Relaxed structures: P21/m Zn3Mo2O9(10-2) on Pnnm PtO2(110)

1 cell of Zn3Mo2O9(10-2) on 5 of PtO2(110), with [010] along [1-11]; the film is strained by +2.7% and +0.3% in the plane and −1.8% along its normal. The learned potential PET-MAD placed the film on the substrate, for up to three pairs of terminations. DFT then relaxed up to 6 Å on each side of the interface, with the rest of the substrate held and the rest of the film rigid, and the same atoms of each slab alone.

The interface (20 Mo, 230 O, 70 Pt and 30 Zn atoms), relaxed in r2SCAN+rVV10:
350
Lattice="3.1543 6.3826 0 -12.6173 6.3826 0 0 0 56" pbc="T T F"
O -3.157 3.169 6.858
O -0.003 3.169 6.858
O -9.466 9.551 6.858
O -6.312 9.551 6.858
O -3.157 9.551 6.858
O -7.887 5.237 7.779
O -4.733 5.237 7.779
O -1.579 5.237 7.779
O 1.576 5.237 7.779
O -7.887 11.62 7.779
Pt -0.003 0.066 8.054
O -1.58 1.287 8.064
Pt -4.735 3.268 8.056
Pt -1.581 3.268 8.056
Pt 1.574 3.268 8.056
Pt -9.466 6.449 8.054
Pt -6.312 6.449 8.054
Pt -3.157 6.449 8.054
Pt -0.003 6.449 8.054
O -11.043 7.67 8.064
O -7.889 7.67 8.064
O -4.735 7.67 8.064
O -1.58 7.67 8.064
Pt -7.889 9.65 8.056
Pt -4.735 9.65 8.056
O -6.311 3.429 9.312
O -3.157 3.429 9.312
O -0.003 3.429 9.312
O -9.466 9.812 9.312
O -6.311 9.812 9.312
O -9.463 6.037 10.05
O -6.309 6.037 10.05
O -3.154 6.037 10.05
O 0 6.037 10.05
O -9.463 12.42 10.05
O -1.578 1.908 10.945
O -11.041 8.29 10.945
O -7.886 8.29 10.945
O -4.732 8.29 10.945
O -1.578 8.29 10.945
Pt -3.155 3.126 11.266
Pt -0.001 3.126 11.266
Pt -11.041 6.321 11.267
Pt -7.886 6.321 11.267
Pt -4.732 6.321 11.267
Pt -1.578 6.321 11.267
Pt 1.577 6.321 11.267
Pt -9.464 9.508 11.266
Pt -6.31 9.508 11.266
Pt -3.155 9.508 11.266
O -7.887 4.341 11.574
O -4.733 4.341 11.574
O -1.579 4.341 11.574
O 1.576 4.341 11.574
O -7.887 10.723 11.574
O 0 0.242 12.479
O -9.463 6.625 12.479
O -6.309 6.625 12.479
O -3.154 6.625 12.479
O 0 6.625 12.479
O -3.154 2.8 13.248
O 0 2.8 13.248
O -9.463 9.182 13.248
O -6.309 9.182 13.248
O -3.154 9.182 13.248
O -7.886 5.104 14.14
O -4.732 5.104 14.14
O -1.577 5.104 14.14
O 1.577 5.104 14.14
O -7.886 11.486 14.14
Pt -4.731 3.125 14.459
Pt -1.577 3.125 14.459
Pt -9.463 6.316 14.459
Pt -6.309 6.316 14.459
Pt -3.154 6.316 14.459
Pt 0 6.316 14.459
Pt -11.04 9.508 14.459
Pt -7.886 9.508 14.459
Pt -4.732 9.508 14.459
Pt -9.463 12.699 14.459
O -1.577 1.146 14.778
O -11.04 7.529 14.778
O -7.886 7.529 14.778
O -4.732 7.529 14.778
O -1.577 7.529 14.778
O -6.309 3.45 15.67
O -3.154 3.45 15.67
O 0 3.45 15.67
O -9.463 9.833 15.67
O -6.309 9.833 15.67
O -9.463 6.008 16.439
O -6.309 6.008 16.439
O -3.154 6.008 16.439
O 0 6.008 16.439
O -9.463 12.39 16.439
O -1.577 1.929 17.331
O -11.04 8.312 17.331
O -7.886 8.312 17.331
O -4.732 8.312 17.331
O -1.577 8.312 17.331
Pt -3.154 3.142 17.65
Pt 0 3.142 17.65
Pt -11.04 6.333 17.65
Pt -7.886 6.333 17.65
Pt -4.732 6.333 17.65
Pt -1.577 6.333 17.65
Pt 1.577 6.333 17.65
Pt -9.463 9.524 17.65
Pt -6.309 9.524 17.65
Pt -3.154 9.524 17.65
O -7.886 4.354 17.969
O -4.732 4.354 17.969
O -1.577 4.354 17.969
O 1.577 4.354 17.969
O -7.886 10.737 17.969
O 0 0.276 18.861
O -9.463 6.658 18.861
O -6.309 6.658 18.861
O -3.154 6.658 18.861
O 0 6.658 18.861
O -3.154 2.833 19.63
O 0 2.833 19.63
O -9.463 9.216 19.63
O -6.309 9.216 19.63
O -3.154 9.216 19.63
O -7.886 5.137 20.522
O -4.732 5.137 20.522
O -1.577 5.137 20.522
O 1.577 5.137 20.522
O -7.886 11.519 20.522
Pt -4.732 3.158 20.841
Pt -1.577 3.158 20.841
Pt -9.463 6.349 20.841
Pt -6.309 6.349 20.841
Pt -3.154 6.349 20.841
Pt 0 6.349 20.841
Pt -11.04 9.541 20.841
Pt -7.886 9.541 20.841
Pt -4.731 9.541 20.841
Pt -9.463 12.732 20.841
O -1.577 1.179 21.16
O -11.04 7.562 21.16
O -7.886 7.562 21.16
O -4.732 7.562 21.16
O -1.577 7.562 21.16
O -6.309 3.483 22.052
O -3.154 3.483 22.052
O 0 3.483 22.052
O -9.463 9.866 22.052
O -6.309 9.866 22.052
O -9.463 6.041 22.822
O -6.309 6.041 22.822
O -3.154 6.041 22.822
O 0 6.041 22.822
O -9.463 12.423 22.822
O -1.587 1.955 23.71
O -11.038 8.33 23.715
O -7.878 8.321 23.716
O -4.726 8.326 23.727
O -1.584 8.333 23.727
Pt -3.161 3.16 24.04
Pt -0.006 3.162 24.01
Pt -7.887 6.338 24.041
Pt -4.732 6.343 24.041
Pt -11.034 6.352 24.03
Pt -1.582 6.353 24.036
Pt 1.579 6.359 24.012
Pt -9.451 9.537 24.005
Pt -6.3 9.536 24.035
Pt -3.153 9.542 24.047
O -1.579 4.373 24.336
O 1.584 4.369 24.291
O -7.879 10.749 24.322
O -7.883 4.365 24.364
O -4.733 4.37 24.357
O 0.002 0.308 25.199
O -6.313 6.647 25.228
O 0 6.668 25.214
O -9.448 6.626 25.282
O -3.165 6.655 25.283
O -9.429 9.238 25.94
O -0.02 2.842 25.962
O -3.17 2.851 26.014
O -6.276 9.198 26.006
O -3.151 9.247 26.028
O 1.577 5.143 26.775
O -4.726 5.136 26.937
O -1.565 5.131 26.913
O -7.847 11.525 26.86
O -7.905 5.153 26.983
Pt 1.571 3.197 27.101
Pt -4.737 3.174 27.244
Pt -1.557 3.151 27.209
Pt -6.303 6.375 27.234
Pt 0.025 6.356 27.168
Pt -7.847 9.56 27.175
Pt -9.464 12.688 27.151
Pt -3.142 6.324 27.272
Pt -9.465 6.377 27.296
Pt -4.732 9.545 27.26
O -1.55 1.169 27.507
O -11.078 7.597 27.539
O -7.854 7.587 27.619
O -4.73 7.555 27.624
O -1.559 7.554 27.64
O -9.471 9.794 28.299
O 0.064 3.29 28.393
O -3.15 3.297 28.475
O -6.32 3.444 28.491
O -6.322 9.733 28.457
O 0.094 6.165 29.13
O -9.434 12.344 29.088
O -2.955 5.979 29.33
O -9.7 6.436 29.339
Zn -11.673 7.891 29.524
Mo -1.377 6.622 30.05
Mo -9.604 10.71 30.147
Zn -3.721 3.83 30.233
O -0.733 1.801 30.416
O -1.564 8.324 30.436
O -10.545 9.207 30.422
O -4.833 8.276 30.477
Zn -3.471 9.588 30.513
O -7.931 10.431 30.492
Zn -6.455 9.211 30.658
O -7.311 7.179 30.849
Mo -8.811 6.235 30.939
Zn -5.243 6.531 30.87
O -8.279 4.566 31.047
O -5.313 4.634 31.024
O 2.357 5.252 31.498
O -0.954 5.827 31.534
O -2.563 3.501 31.727
Mo -1.16 2.444 31.972
O -9.745 6.668 32.353
Zn 0.746 5.365 32.499
O 0.197 3.338 32.713
O -7.385 9.467 32.721
O -1.555 1.022 32.925
O -4.637 6.51 32.868
O -3.354 9.147 32.876
Zn -5.455 4.54 33.061
Mo -3.54 7.618 33.755
O -1.968 6.858 33.853
Mo -8.126 9.871 34.231
O -4.083 3.839 34.25
O -6.89 5.286 34.263
O 1 5.264 34.402
O -9.709 9.052 34.454
O -8.421 11.625 34.472
Zn -10.389 7.042 34.596
Zn 0.79 3.372 34.824
Zn 2.36 6.568 34.827
Zn -0.656 6.087 35.051
O -2.624 1.506 35.172
O 0.576 1.483 35.249
O -1.332 4.077 35.193
Mo -2.895 3.241 35.404
O -4.155 7.848 35.385
O -6.967 9.305 35.415
O -9.049 6.306 35.843
Mo -7.463 5.553 35.905
Zn -5.56 8.577 36.53
O -1.541 6.575 36.721
O -7.609 4.024 36.796
O -6.322 6.593 36.797
O 1.238 3.526 36.931
O 2.524 6.096 36.938
O -3.542 3.545 37.007
Zn 0.471 1.541 37.201
Mo -10.239 10.947 37.824
O -8.656 10.184 37.882
O -0.932 2.272 38.343
Mo -2.191 6.878 38.323
O -10.733 7.197 38.311
O -3.752 6.038 38.535
O -5.66 8.633 38.482
O -2.464 8.611 38.552
Zn -4.432 4.028 38.676
Zn -5.87 6.741 38.904
Zn -4.3 9.937 38.906
Zn -7.316 9.456 39.131
O -9.284 4.875 39.252
O -6.084 4.852 39.329
O -7.992 7.446 39.273
O 1.803 4.834 39.465
O -1.01 6.292 39.495
Mo -9.555 6.61 39.484
O -3.092 3.293 39.923
Mo -1.506 2.539 39.986
Zn 0.398 5.563 40.61
O -8.2 9.944 40.801
O -1.652 1.01 40.876
O -0.365 3.579 40.877
O -5.422 6.895 41.011
O -4.136 9.465 41.018
O -10.202 6.913 41.087
Zn -6.189 4.91 41.281
Mo -4.282 7.933 41.904
O -2.699 7.171 41.962
O -4.776 4.184 42.391
O -7.592 5.641 42.423
Mo -8.851 10.247 42.403
O 0.297 5.62 42.562
O -10.412 9.407 42.614
O -9.124 11.98 42.632
Zn -11.092 7.397 42.756
Zn 0.087 3.727 42.984
Zn 1.658 6.923 42.987
Zn -1.359 6.442 43.211
O -3.327 1.861 43.332
O -0.127 1.838 43.409
O -2.034 4.432 43.353
O -4.858 8.203 43.545
Mo -3.597 3.596 43.564
O -7.67 9.661 43.575
Mo -8.199 5.92 44.036
O -9.772 6.689 43.989
Zn -6.241 8.925 44.675
O -8.35 4.368 44.89
O -2.188 6.893 44.929
O -7.081 6.994 44.904
O -4.257 3.924 45.147
O 0.54 3.882 45.09
O 1.81 6.455 45.102
Zn -0.24 1.896 45.396
Mo 1.674 4.919 45.973
O -9.365 10.508 46.066
O -11.384 7.527 46.419
Mo -2.963 7.274 46.463
O -4.527 6.454 46.614
O -3.253 9.012 46.631
O -1.555 2.572 46.654
O -6.248 8.926 46.659
Zn -5.179 4.398 46.851
Zn -6.646 7.026 46.966
Zn -4.993 10.393 46.968
Zn -7.936 9.765 47.054
O -6.811 5.225 47.427
O -10.028 5.115 47.458
O -8.659 7.882 47.481
O 1.089 5.206 47.594
Mo -10.228 6.935 47.619
O -1.909 6.733 47.769
O -3.803 3.682 48.004
Mo -2.243 2.91 48.247
Zn -0.374 5.954 48.615
O -2.565 1.339 49.047
O -1.198 4.123 49.055
O -10.902 7.251 49.131

The strained slab of P21/m Zn3Mo2O9(10-2) alone (20 Mo, 90 O and 30 Zn atoms), relaxed in r2SCAN+rVV10:
140
Lattice="3.1543 6.3826 0 -12.6173 6.3826 0 0 0 33.6" pbc="T T F"
O -0.884 6.227 6.564
O -10.562 9.348 6.629
O -9.193 12.12 6.626
Zn -11.379 7.505 7.044
Mo -9.516 10.556 7.441
O -7.963 9.784 7.698
O -9.864 6.736 7.937
O -0.201 1.853 8.114
Mo -1.53 6.536 8.092
O -3.101 5.604 8.251
O -4.954 8.247 8.258
O -1.743 8.348 8.268
Zn -3.828 3.707 8.671
Zn -5.114 6.447 8.73
Zn -3.617 9.455 8.732
Zn -6.579 9.068 8.849
O -5.516 4.545 9.037
O -10.213 10.907 9.026
O -8.508 4.458 9.082
O -7.239 7.016 9.089
Mo -8.805 6.198 9.24
O -0.361 5.94 9.278
O -2.377 2.954 9.614
Mo -0.802 2.158 9.726
Zn 1.102 5.187 10.31
O -7.515 9.545 10.542
O -0.942 0.63 10.611
O 0.33 3.193 10.614
O -4.683 6.487 10.787
O -9.568 6.578 10.779
O -3.41 9.094 10.804
Zn -5.526 4.55 11.024
O -1.989 6.768 11.703
Mo -3.558 7.546 11.666
O -4.083 3.822 12.119
Mo -8.162 9.866 12.133
O -6.906 5.266 12.156
O 0.983 5.245 12.295
O -9.726 9.032 12.348
O -8.438 11.605 12.365
Zn -10.406 7.022 12.489
Zn 0.773 3.352 12.717
Zn 2.344 6.548 12.72
Zn -0.673 6.067 12.944
O -2.641 1.486 13.066
O 0.559 1.463 13.142
O -1.349 4.057 13.086
Mo -2.911 3.221 13.297
O -4.172 7.828 13.278
O -6.984 9.286 13.308
O -9.066 6.287 13.736
Mo -7.48 5.533 13.799
Zn -5.577 8.557 14.423
O -1.557 6.555 14.614
O -7.626 4.004 14.689
O -6.339 6.573 14.69
O 1.221 3.506 14.824
O 2.507 6.077 14.831
O -3.559 3.525 14.9
Zn 0.455 1.521 15.094
Mo -10.256 10.927 15.717
O -8.673 10.165 15.775
O -0.949 2.253 16.236
Mo -2.208 6.858 16.216
O -10.75 7.178 16.204
O -3.769 6.019 16.428
O -5.677 8.614 16.376
O -2.48 8.592 16.445
Zn -4.449 4.008 16.569
Zn -5.887 6.721 16.797
Zn -4.316 9.917 16.8
Zn -7.333 9.436 17.024
O -9.301 4.855 17.146
O -6.101 4.832 17.222
O -8.009 7.426 17.166
O 1.786 4.815 17.358
O -1.027 6.272 17.388
Mo -9.571 6.59 17.377
O -3.109 3.273 17.817
Mo -1.522 2.52 17.879
Zn 0.381 5.543 18.503
O -8.217 9.924 18.694
O -1.669 0.99 18.769
O -0.382 3.56 18.77
O -5.439 6.875 18.904
O -4.153 9.446 18.911
O -10.219 6.894 18.98
Zn -6.205 4.89 19.174
Mo -4.299 7.914 19.797
O -2.716 7.151 19.855
O -4.793 4.164 20.284
O -7.609 5.622 20.317
Mo -8.868 10.227 20.296
O 0.28 5.6 20.456
O -10.429 9.387 20.508
O -9.14 11.961 20.526
Zn -11.108 7.377 20.649
Zn 0.071 3.707 20.877
Zn 1.641 6.904 20.88
Zn -1.375 6.423 21.104
O -3.343 1.842 21.226
O -2.051 4.413 21.246
O -0.144 1.819 21.302
O -4.874 8.184 21.438
Mo -3.614 3.577 21.457
O -7.687 9.641 21.468
Mo -8.216 5.9 21.929
O -9.788 6.669 21.882
Zn -6.258 8.905 22.568
O -8.367 4.349 22.783
O -2.205 6.873 22.822
O -7.098 6.974 22.798
O -4.273 3.904 23.04
O 0.524 3.862 22.984
O 1.793 6.436 22.995
Zn -0.257 1.876 23.289
Mo 1.657 4.899 23.866
O -9.382 10.488 23.96
O -11.401 7.508 24.312
Mo -2.979 7.254 24.356
O -1.572 2.553 24.548
O -4.544 6.434 24.508
O -3.27 8.992 24.524
O -6.265 8.906 24.553
Zn -5.196 4.379 24.744
Zn -6.663 7.006 24.859
Zn -7.953 9.746 24.947
Zn -5.009 10.373 24.862
O -6.828 5.205 25.32
O -10.045 5.095 25.351
O -8.676 7.862 25.374
O 1.073 5.186 25.487
Mo -10.245 6.915 25.512
O -1.926 6.713 25.662
O -3.819 3.662 25.897
Mo -2.26 2.891 26.14
Zn -0.391 5.935 26.508
O -2.582 1.319 26.941
O -1.215 4.103 26.948
O -10.918 7.232 27.024
